Relaxed structures from a DFT study of Te on N's site at the intrinsic stacking fault on (111) in GaN (F-43m)

They can include metastable forms and reference structures, such as a clean host or a free molecule. Learned potentials proposed many of the starting structures, and made any amorphous part.

A guest at one site (Ga96N95Te, charge +1), relaxed in r2SCAN:
192
Lattice="9.543 -5.5097 0 0 11.0193 0 0 0 20.7713" pbc="T T T"
N 4.789 -2.764 1.947
Te 0 0.001 1.932
N 6.362 0.001 1.929
N 4.753 2.746 1.947
N 0 5.532 1.947
N 3.181 5.511 1.929
N 7.907 -2.66 1.95
N 3.284 -0.006 1.951
N 7.895 2.67 1.95
N 1.636 2.849 1.95
N 6.258 5.504 1.951
N 1.648 8.18 1.951
Ga 6.369 -3.676 2.611
Ga 4.848 -0.943 2.607
Ga 7.937 -0.837 2.607
Ga 3.173 1.834 2.611
Ga 6.301 1.784 2.607
Ga 4.695 4.567 2.607
Ga 1.606 4.672 2.607
Ga 3.242 7.294 2.607
Ga 0 7.356 2.61
Ga 1.966 -1.134 2.766
Ga 0 2.271 2.765
Ga 7.577 4.376 2.766
N 6.37 -3.677 4.553
N 1.65 -0.951 4.649
N 4.788 -0.931 4.559
N 7.956 -0.896 4.559
N 3.172 1.833 4.553
N 6.342 1.831 4.559
N 0 1.906 4.649
N 1.586 4.614 4.559
N 4.755 4.579 4.559
N 7.893 4.559 4.649
N 3.201 7.341 4.559
N 0 7.357 4.553
Ga 7.945 -4.586 5.227
Ga 6.381 -1.838 5.215
Ga 1.598 0.924 5.227
Ga 4.759 0.905 5.215
Ga 7.946 0.938 5.215
Ga 3.162 3.671 5.215
Ga 1.597 6.447 5.215
Ga 4.784 6.415 5.215
Ga 0 9.176 5.227
Ga 3.24 -1.869 5.285
Ga 6.303 3.641 5.285
Ga 0 3.742 5.285
N 7.952 -4.59 7.165
N 3.202 -1.847 7.201
N 6.37 -1.837 7.156
N 1.591 0.92 7.165
N 4.766 0.914 7.156
N 7.951 0.927 7.156
N 0 3.698 7.201
N 3.173 3.672 7.156
N 6.341 3.663 7.201
N 1.592 6.437 7.156
N 4.777 6.424 7.156
N 0 9.184 7.165
Ga 4.791 -2.765 7.828
Ga 7.954 -2.753 7.82
Ga 0 0.001 7.815
Ga 3.181 0 7.82
Ga 6.362 0.001 7.807
Ga 4.751 2.745 7.828
Ga 1.589 2.757 7.82
Ga 7.951 2.757 7.82
Ga 0 5.534 7.828
Ga 3.181 5.511 7.807
Ga 6.362 5.509 7.82
Ga 1.592 8.267 7.82
N 6.362 0.001 9.747
N 3.181 5.511 9.747
N 4.778 -2.757 9.761
N 7.952 -2.753 9.755
N 0 0.001 9.753
N 3.181 0.002 9.755
N 1.591 2.756 9.755
N 4.765 2.752 9.761
N 7.953 2.756 9.755
N 0 5.519 9.761
N 6.362 5.511 9.755
N 1.59 8.265 9.755
Ga 7.952 -4.59 10.398
Ga 3.183 -1.836 10.393
Ga 6.364 -1.833 10.401
Ga 1.59 0.92 10.397
Ga 4.772 0.916 10.401
Ga 7.949 0.921 10.401
Ga 0 3.677 10.393
Ga 3.178 3.677 10.401
Ga 6.36 3.673 10.393
Ga 1.594 6.43 10.401
Ga 4.771 6.426 10.401
Ga 0 9.184 10.397
N 7.952 -4.59 12.338
N 3.178 -1.834 12.333
N 6.36 -1.833 12.341
N 1.591 0.92 12.338
N 4.774 0.92 12.341
N 7.951 0.917 12.341
N 0 3.672 12.333
N 3.182 3.677 12.341
N 6.364 3.676 12.333
N 1.592 6.427 12.341
N 4.769 6.429 12.341
N 0 9.183 12.338
Ga 4.766 -2.75 12.973
Ga 7.952 -2.752 12.973
Ga 0 0.001 12.971
Ga 3.182 0.001 12.973
Ga 6.362 0.001 12.985
Ga 1.591 2.757 12.973
Ga 4.777 2.759 12.973
Ga 7.952 2.755 12.973
Ga 0 5.505 12.973
Ga 3.181 5.511 12.985
Ga 6.361 5.511 12.973
Ga 1.591 8.265 12.973
N 7.948 -2.753 14.919
N 4.758 -2.746 14.917
N 0 0.001 14.918
N 3.183 0.005 14.919
N 6.362 0.001 14.933
N 1.594 2.756 14.919
N 4.785 2.764 14.917
N 7.954 2.753 14.919
N 0 5.495 14.917
N 3.181 5.511 14.933
N 6.36 5.514 14.919
N 1.588 8.262 14.919
Ga 6.346 -3.663 15.539
Ga 1.593 -0.919 15.545
Ga 0 1.841 15.545
Ga 3.196 1.847 15.539
Ga 7.949 4.591 15.545
Ga 0 7.33 15.539
Ga 4.768 -0.914 15.568
Ga 7.951 -0.921 15.568
Ga 6.366 1.839 15.568
Ga 1.592 4.588 15.568
Ga 4.775 4.596 15.568
Ga 3.176 7.349 15.568
N 6.327 -3.652 17.481
N 1.591 -0.917 17.498
N 4.765 -0.91 17.521
N 7.95 -0.926 17.521
N 0 1.839 17.498
N 6.371 1.841 17.521
N 3.215 1.858 17.481
N 1.593 4.584 17.521
N 4.778 4.599 17.521
N 7.951 4.592 17.498
N 0 7.308 17.481
N 3.172 7.35 17.521
Ga 7.908 -4.564 18.069
Ga 1.634 0.945 18.069
Ga 0 9.133 18.069
Ga 3.178 -1.833 18.159
Ga 6.352 -1.831 18.156
Ga 4.78 0.926 18.156
Ga 7.953 0.909 18.156
Ga 0 3.671 18.159
Ga 3.19 3.679 18.156
Ga 6.365 3.676 18.159
Ga 1.59 6.419 18.156
Ga 4.763 6.435 18.156
N 7.896 -4.558 20.018
N 1.646 0.952 20.018
N 0 9.12 20.018
N 3.179 -1.834 20.119
N 6.356 -1.834 20.112
N 4.775 0.924 20.112
N 7.955 0.914 20.112
N 0 3.673 20.119
N 3.187 3.675 20.112
N 6.363 3.675 20.119
N 1.588 6.424 20.112
N 4.768 6.434 20.112
Ga 0 0.001 20.275
Ga 6.362 0.001 20.748
Ga 3.181 5.511 20.748
Ga 4.773 -2.754 20.762
Ga 7.95 -2.74 20.753
Ga 3.194 -0.003 20.753
Ga 7.942 2.747 20.753
Ga 1.593 2.77 20.753
Ga 4.77 2.755 20.762
Ga 0 5.513 20.762
Ga 6.349 5.507 20.753
Ga 1.601 8.257 20.753

A guest at one site (Ga96N95Te, charge +1), relaxed in r2SCAN:
192
Lattice="9.543 -5.5097 0 0 11.0193 0 0 0 20.7713" pbc="T T T"
Ga 7.96 -2.758 0.013
Ga 6.439 -0.025 0.01
Ga 9.527 0.081 0.01
Ga 7.891 2.702 0.01
Ga 4.764 2.752 0.013
Ga 6.285 5.485 0.01
Ga 3.197 5.59 0.01
Ga 4.833 8.212 0.01
Ga 1.59 8.274 0.013
Ga 3.556 -0.215 0.168
Ga 1.591 3.19 0.169
Ga 9.168 5.294 0.169
N 4.792 -2.761 1.962
N 7.962 -2.759 1.956
N 6.378 -0.013 1.962
N 7.932 2.749 1.962
N 4.763 2.751 1.956
N 0.004 5.532 1.962
N 3.177 5.532 1.962
N 6.346 5.496 1.962
N 1.591 8.276 1.956
N 3.241 -0.033 2.053
N 1.591 2.824 2.053
N 9.484 5.476 2.053
Ga 9.536 -3.668 2.631
Ga 7.972 -0.921 2.618
Ga 3.188 1.842 2.631
Ga 6.349 1.823 2.617
Ga 9.537 1.856 2.618
Ga 4.753 4.589 2.618
Ga 6.375 7.333 2.617
Ga 3.187 7.365 2.618
Ga 1.591 10.094 2.631
Ga 4.83 -0.951 2.689
Ga 7.894 4.558 2.689
Ga 1.591 4.66 2.689
N 6.369 -3.678 4.559
N 1.591 -0.917 4.569
N 4.793 -0.929 4.605
N 7.961 -0.92 4.559
N 0 1.837 4.569
N 3.181 1.837 4.569
N 6.356 1.832 4.558
N 9.542 1.846 4.558
N 1.591 4.616 4.605
N 4.764 4.589 4.559
N 7.932 4.58 4.605
N 3.183 7.356 4.558
Ga 7.953 -4.593 5.223
Ga 3.183 -1.834 5.223
Ga 6.383 -1.847 5.229
Ga 1.591 0.919 5.218
Ga 4.771 0.917 5.223
Ga 7.953 0.919 5.205
Ga 0.002 3.674 5.223
Ga 3.179 3.675 5.223
Ga 6.342 3.662 5.229
Ga 9.542 3.675 5.223
Ga 4.772 6.429 5.205
Ga 1.591 6.452 5.229
N 7.953 0.919 7.146
N 4.772 6.429 7.146
N 7.953 -4.59 7.16
N 3.181 -1.836 7.16
N 6.369 -1.84 7.164
N 1.591 0.919 7.157
N 4.772 0.919 7.16
N 0 3.674 7.16
N 3.182 3.674 7.16
N 6.355 3.67 7.164
N 1.591 6.437 7.164
N 0.001 9.183 7.16
Ga 4.773 -2.756 7.8
Ga 7.956 -2.756 7.811
Ga 0 0.001 7.804
Ga 3.182 0.001 7.804
Ga 6.365 0.001 7.8
Ga 9.542 0.003 7.8
Ga 1.591 2.756 7.804
Ga 4.768 2.754 7.811
Ga 7.952 2.753 7.8
Ga 3.183 5.513 7.8
Ga 6.36 5.511 7.8
Ga 1.591 8.269 7.811
N 7.951 -2.753 9.749
N -0.001 0 9.744
N 3.182 0 9.744
N 6.364 0.003 9.741
N 9.541 0.002 9.741
N 1.591 2.757 9.744
N 4.773 2.756 9.749
N 7.953 2.753 9.741
N 3.184 5.511 9.741
N 6.36 5.512 9.741
N 1.591 8.264 9.749
N 4.771 8.263 9.741
Ga 7.95 -4.591 10.381
Ga 3.183 -1.837 10.381
Ga 6.357 -1.833 10.379
Ga 1.591 0.919 10.38
Ga 4.774 0.919 10.381
Ga 7.953 0.919 10.388
Ga -0.001 3.676 10.381
Ga 3.182 3.676 10.381
Ga 6.367 3.677 10.379
Ga 9.542 3.672 10.381
Ga 1.591 6.423 10.379
Ga 4.772 6.429 10.388
N 7.95 -4.587 12.325
N 6.348 -1.828 12.322
N 9.539 -1.835 12.325
N 1.59 0.919 12.324
N 4.774 0.922 12.325
N 7.952 0.919 12.335
N 3.185 3.675 12.325
N 6.376 3.682 12.322
N 1.59 6.413 12.322
N 4.771 6.429 12.335
N 0.001 9.18 12.325
N 3.179 9.18 12.325
Ga 7.937 -2.745 12.941
Ga 3.184 -0.001 12.948
Ga 1.59 2.76 12.948
Ga 4.787 2.765 12.941
Ga 9.54 5.509 12.948
Ga 1.59 8.247 12.941
Ga 4.767 -2.753 12.97
Ga 6.359 0.004 12.97
Ga 9.542 -0.003 12.97
Ga 7.957 2.757 12.97
Ga 3.182 5.507 12.97
Ga 6.365 5.514 12.97
N 9.542 -5.509 14.9
N 7.918 -2.734 14.884
N 3.182 0 14.9
N 6.355 0.007 14.923
N 9.541 -0.008 14.923
N 1.59 2.757 14.9
N 4.806 2.776 14.884
N 7.961 2.758 14.923
N 3.183 5.502 14.923
N 6.368 5.517 14.923
N 1.59 8.226 14.884
N 4.763 8.268 14.923
Ga 9.499 -3.647 15.472
Ga 3.225 1.863 15.472
Ga 1.59 10.051 15.472
Ga 6.353 -3.666 15.559
Ga 4.768 -0.915 15.561
Ga 7.943 -0.913 15.559
Ga 6.371 1.843 15.559
Ga 1.59 4.589 15.561
Ga 4.781 4.597 15.559
Ga 7.955 4.594 15.561
Ga 0.001 7.337 15.559
Ga 3.18 7.337 15.559
N 9.487 -3.64 17.421
N 3.237 1.87 17.421
N 1.59 10.037 17.421
N 6.358 -3.667 17.515
N 4.77 -0.916 17.521
N 7.947 -0.916 17.515
N 6.366 1.842 17.515
N 1.59 4.591 17.521
N 4.777 4.593 17.515
N 7.954 4.593 17.521
N 0.002 7.342 17.515
N 3.179 7.342 17.515
Ga 1.591 0.919 17.678
Ga 6.363 -1.836 18.164
Ga 9.541 -1.822 18.155
Ga 4.785 0.915 18.155
Ga 7.953 0.919 18.151
Ga 3.183 3.688 18.155
Ga 6.36 3.673 18.164
Ga 9.532 3.665 18.155
Ga 1.591 6.431 18.164
Ga 4.771 6.429 18.151
Ga 7.939 6.424 18.155
Ga 3.192 9.175 18.155
N 6.38 -1.846 20.121
N 9.498 -1.742 20.125
Te 1.59 0.92 20.107
N 4.875 0.912 20.125
N 7.952 0.919 20.103
N 9.485 3.588 20.125
N 6.344 3.664 20.121
N 3.227 3.767 20.125
N 4.772 6.429 20.103
N 7.849 6.422 20.125
N 1.591 6.45 20.121
N 3.239 9.098 20.125
